Relaxed surfaces of InBO3 (R-3c)

Miller indices refer to the conventional cell with roughly a = 4.8 Å, c = 15.4 Å. A slab's termination, or an adsorbate's site, needn't be the most stable one. Unless it was free, the lattice is the bulk crystal's, which may come from another functional.

A (10-17) slab (24 B, 24 In and 72 O atoms), relaxed in r2SCAN:
120
Lattice="9.6816 0 0 -2.4204 11.0644 0 0 0 26.2293" pbc="T T F"
O 0.813 0.608 7.22
O 5.752 0.582 7.177
O 3.472 1.174 7.166
B 4.834 1.464 7.507
B 0.062 1.605 7.735
O 8.423 1.611 7.892
In 2.728 2.963 7.869
O 4.899 2.726 8.124
O 6.427 8.022 8.115
O 0.735 2.812 8.212
O 1.643 8.083 8.181
In -0.104 10.794 8.276
In 4.872 11.034 8.342
O -1.12 8.979 8.554
B 7.16 9.012 8.64
B 2.363 9.115 8.669
O 3.754 9.135 8.654
O 3.204 4.592 9.038
O 7.915 4.454 9.182
In 0.053 7.37 9.313
In 4.864 7.425 9.306
O 6.575 10.1 9.296
O 1.701 10.213 9.254
O 1.048 5.493 9.563
B 7.272 5.521 9.644
B 2.414 5.571 9.606
O 5.871 5.552 9.645
O 1.719 0.739 10.131
In -0.106 3.649 10.077
In 4.978 3.674 10.095
O 6.548 0.781 10.188
O 3.077 6.619 10.202
O 7.938 6.626 10.199
O 3.757 1.865 10.574
B 2.381 1.829 10.656
B 7.258 1.824 10.73
O 8.628 1.804 10.752
In 4.8 0.007 11.142
O 1.69 2.91 11.142
O 5.506 8.141 11.203
O 0.7 8.169 11.175
In 7.24 11.029 11.155
O 6.577 2.896 11.261
O -1.374 9.213 11.657
B 0 9.231 11.694
O 3.45 9.234 11.661
B 4.825 9.224 11.703
O 4.164 4.482 12.003
O -0.69 4.476 12.07
In 7.286 7.342 12.134
In 2.455 7.365 12.151
O 0.671 10.31 12.215
O 5.518 10.285 12.225
B 0.001 5.527 12.614
O 1.381 5.542 12.565
B 4.846 5.509 12.615
O 6.226 5.515 12.651
O 0.679 0.832 13.038
O 5.521 0.858 13.032
In 2.401 3.708 13.057
In 7.28 3.705 13.172
O -0.679 6.581 13.192
O 4.16 6.554 13.197
B -0.001 1.885 13.616
O 3.456 1.897 13.579
B 4.836 1.904 13.615
O 8.301 1.871 13.664
O 1.743 8.193 14.004
O 6.59 8.168 14.015
In 7.227 0.048 14.078
In 2.396 0.071 14.095
O 0.69 2.937 14.159
O 5.518 2.931 14.226
B 7.261 9.246 14.535
B 2.437 9.253 14.526
O 3.811 9.243 14.568
O -1.047 9.264 14.573
O 3.105 4.517 14.968
O 1.756 10.337 15.026
O 7.991 4.502 15.087
In 0.021 7.448 15.074
In 4.882 7.405 15.087
O 6.561 10.308 15.054
O 1.053 5.608 15.477
B 2.423 5.589 15.499
B 7.3 5.584 15.573
O 5.925 5.548 15.656
O 1.744 0.787 16.03
O 6.605 0.794 16.027
O 3.134 6.632 16.041
In 4.704 3.739 16.135
O 7.962 6.674 16.098
In 0.106 3.764 16.153
B 7.267 1.842 16.623
B 2.409 1.892 16.586
O 3.811 1.86 16.584
O 8.634 1.92 16.667
In 9.629 0.043 16.916
O 0.686 8.377 16.934
In 2.398 11.052 16.923
O 1.767 2.959 17.047
O 5.56 8.265 16.975
O 6.478 2.821 17.191
O 3.507 9.342 17.575
B 4.899 9.362 17.56
B 0.102 9.465 17.589
O -1.3 9.498 17.675
In 2.389 7.443 17.887
O -0.735 4.6 18.017
In 7.365 7.683 17.953
O 5.619 10.394 18.049
O 4.782 4.687 18.106
O 0.835 10.455 18.114
O 1.259 5.802 18.338
In 6.953 4.449 18.36
B -0.062 5.807 18.494
B 4.847 5.949 18.722
O -0.813 6.805 19.009
O 6.21 6.239 19.063
O 3.93 6.831 19.052
